Relaxed structures: YZrB4

Films of YZrB4 with (11-20) faces were cut to different thicknesses. Each has the bulk's composition, and bare surfaces. The in-plane lattice was held at the bulk's, and all atoms relaxed.

YZrB4 (P6/mmm), relaxed in PBEsol:
{"group": "P6/mmm", "cell": {"a": 3.201, "c": 7.357}, "sites": [["B", "4h", "1/3", "2/3", 0.2649], ["Y", "1a", 0, 0, 0], ["Zr", "1b", 0, 0, 0.5]]}

The (11-20) surface of YZrB4 (P6/mmm), 4.8 Å film, relaxed in r2SCAN:
18
Lattice="7.4492 0 0 0 5.5755 0 0 0 16.2014" pbc="T T F"
Y 0 2.788 6.227
Zr 3.725 2.788 6.479
B 1.978 0.851 6.639
B 5.472 0.851 6.639
B 1.978 4.724 6.639
B 5.472 4.724 6.639
Y 0 0 8.101
Zr 3.725 0 8.101
B 1.96 1.884 8.101
B 5.489 1.884 8.101
B 1.96 3.692 8.101
B 5.489 3.692 8.101
B 1.978 0.851 9.562
B 5.472 0.851 9.562
B 1.978 4.724 9.562
B 5.472 4.724 9.562
Zr 3.725 2.788 9.722
Y 0 2.788 9.974

The (11-20) surface of YZrB4 (P6/mmm), 4.8 Å film, relaxed in PBEsol:
18
Lattice="7.3569 0 0 0 5.5451 0 0 0 16.2014" pbc="T T F"
Y 0 2.773 6.264
Zr 3.678 2.773 6.494
B 1.95 0.85 6.649
B 5.407 0.85 6.649
B 1.95 4.695 6.649
B 5.407 4.695 6.649
Y 0 0 8.101
Zr 3.678 0 8.101
B 1.936 1.877 8.101
B 5.421 1.877 8.101
B 1.936 3.668 8.101
B 5.421 3.668 8.101
B 1.95 0.85 9.552
B 5.407 0.85 9.552
B 1.95 4.695 9.552
B 5.407 4.695 9.552
Zr 3.678 2.773 9.707
Y 0 2.773 9.937

The (11-20) surface of YZrB4 (P6/mmm), 6.4 Å film, relaxed in r2SCAN:
24
Lattice="7.4492 0 0 0 5.5755 0 0 0 17.8021" pbc="T T F"
Y 0 2.788 6.203
Zr 3.725 2.788 6.425
B 1.987 0.845 6.646
B 5.462 0.845 6.646
B 1.987 4.73 6.646
B 5.462 4.73 6.646
B 1.962 1.878 8.05
B 5.487 1.878 8.05
B 1.962 3.697 8.05
B 5.487 3.697 8.05
Y 0 0 8.093
Zr 3.725 0 8.124
Y 0 2.788 9.709
Zr 3.725 2.788 9.678
B 1.962 0.909 9.752
B 5.487 0.909 9.752
B 1.962 4.666 9.752
B 5.487 4.666 9.752
B 1.987 1.943 11.156
B 5.462 1.943 11.156
B 1.987 3.633 11.156
B 5.462 3.633 11.156
Zr 3.725 0 11.377
Y 0 0 11.599

The (11-20) surface of YZrB4 (P6/mmm), 6.4 Å film, relaxed in PBEsol:
24
Lattice="7.3569 0 0 0 5.5451 0 0 0 17.8021" pbc="T T F"
Y 0 2.773 6.248
Zr 3.678 2.773 6.446
B 1.96 0.844 6.658
B 5.397 0.844 6.658
B 1.96 4.701 6.658
B 5.397 4.701 6.658
Y 0 0 8.097
Zr 3.678 0 8.134
B 1.938 1.869 8.063
B 5.419 1.869 8.063
B 1.938 3.676 8.063
B 5.419 3.676 8.063
B 1.938 0.903 9.739
B 5.419 0.903 9.739
Y 0 2.773 9.705
Zr 3.678 2.773 9.668
B 1.938 4.642 9.739
B 5.419 4.642 9.739
B 1.96 1.928 11.144
B 5.397 1.928 11.144
B 1.96 3.617 11.144
B 5.397 3.617 11.144
Zr 3.678 0 11.356
Y 0 0 11.554

The (11-20) surface of YZrB4 (P6/mmm), 8.0 Å film, relaxed in r2SCAN:
30
Lattice="7.4492 0 0 0 5.5755 0 0 0 19.4027" pbc="T T F"
Y 0 2.788 6.215
Zr 3.725 2.788 6.496
B 1.967 0.834 6.657
B 5.482 0.834 6.657
B 1.967 4.741 6.657
B 5.482 4.741 6.657
Y 0 0 8.091
Zr 3.725 0 8.099
B 1.963 1.883 8.072
B 5.486 1.883 8.072
B 1.963 3.692 8.072
B 5.486 3.692 8.072
B 1.956 0.937 9.701
B 5.493 0.937 9.701
Y 0 2.788 9.701
Zr 3.725 2.788 9.701
B 1.956 4.639 9.701
B 5.493 4.639 9.701
Y 0 0 11.312
Zr 3.725 0 11.304
B 1.963 1.883 11.331
B 5.486 1.883 11.331
B 1.963 3.692 11.331
B 5.486 3.692 11.331
B 1.967 0.834 12.746
B 5.482 0.834 12.746
B 1.967 4.741 12.746
B 5.482 4.741 12.746
Zr 3.725 2.788 12.907
Y 0 2.788 13.187

The (11-20) surface of YZrB4 (P6/mmm), 8.0 Å film, relaxed in PBEsol:
30
Lattice="7.3569 0 0 0 5.5451 0 0 0 19.4027" pbc="T T F"
Y 0 2.773 6.261
Zr 3.678 2.773 6.522
B 1.942 0.834 6.671
B 5.415 0.834 6.671
B 1.942 4.711 6.671
B 5.415 4.711 6.671
Y 0 0 8.101
Zr 3.678 0 8.11
B 1.937 1.873 8.084
B 5.42 1.873 8.084
B 1.937 3.672 8.084
B 5.42 3.672 8.084
B 1.933 0.929 9.701
B 5.424 0.929 9.701
Y 0 2.773 9.701
Zr 3.678 2.773 9.701
B 1.933 4.616 9.701
B 5.424 4.616 9.701
Y 0 0 11.301
Zr 3.678 0 11.293
B 1.937 1.873 11.318
B 5.42 1.873 11.318
B 1.937 3.672 11.318
B 5.42 3.672 11.318
B 1.942 0.834 12.732
B 5.415 0.834 12.732
B 1.942 4.711 12.732
B 5.415 4.711 12.732
Zr 3.678 2.773 12.881
Y 0 2.773 13.141

The (11-20) surface of YZrB4 (P6/mmm), 9.6 Å film, relaxed in r2SCAN:
36
Lattice="7.4492 0 0 0 5.5755 0 0 0 21.0034" pbc="T T F"
Y 0 2.788 6.186
Zr 3.725 2.788 6.444
B 1.975 0.839 6.643
B 5.475 0.839 6.643
B 1.975 4.737 6.643
B 5.475 4.737 6.643
Y 0 0 8.064
Zr 3.725 0 8.123
B 1.972 1.881 8.064
B 5.477 1.881 8.064
B 1.972 3.694 8.064
B 5.477 3.694 8.064
B 1.961 0.93 9.712
B 5.488 0.93 9.712
Y 0 2.788 9.682
Zr 3.725 2.788 9.672
B 1.961 4.645 9.712
B 5.488 4.645 9.712
Y 0 0 11.322
Zr 3.725 0 11.331
B 1.961 1.858 11.292
B 5.488 1.858 11.292
B 1.961 3.718 11.292
B 5.488 3.718 11.292
B 1.972 0.906 12.94
B 5.477 0.906 12.94
Y 0 2.788 12.939
Zr 3.725 2.788 12.88
B 1.972 4.669 12.94
B 5.477 4.669 12.94
B 1.975 1.949 14.36
B 5.475 1.949 14.36
B 1.975 3.627 14.36
B 5.475 3.627 14.36
Zr 3.725 0 14.56
Y 0 0 14.818

The (11-20) surface of YZrB4 (P6/mmm), 9.6 Å film, relaxed in PBEsol:
36
Lattice="7.3569 0 0 0 5.5451 0 0 0 21.0034" pbc="T T F"
Y 0 2.773 6.235
Zr 3.678 2.773 6.477
B 1.949 0.84 6.663
B 5.408 0.84 6.663
B 1.949 4.705 6.663
B 5.408 4.705 6.663
Y 0 0 8.082
Zr 3.678 0 8.138
B 1.946 1.872 8.082
B 5.411 1.872 8.082
B 1.946 3.673 8.082
B 5.411 3.673 8.082
B 1.936 0.925 9.714
B 5.421 0.925 9.714
Y 0 2.773 9.686
Zr 3.678 2.773 9.678
B 1.936 4.62 9.714
B 5.421 4.62 9.714
Y 0 0 11.317
Zr 3.678 0 11.326
B 1.936 1.848 11.29
B 5.421 1.848 11.29
B 1.936 3.697 11.29
B 5.421 3.697 11.29
B 1.946 0.9 12.921
B 5.411 0.9 12.921
Y 0 2.773 12.922
Zr 3.678 2.773 12.865
B 1.946 4.645 12.921
B 5.411 4.645 12.921
B 1.949 1.933 14.34
B 5.408 1.933 14.34
B 1.949 3.612 14.34
B 5.408 3.612 14.34
Zr 3.678 0 14.527
Y 0 0 14.769
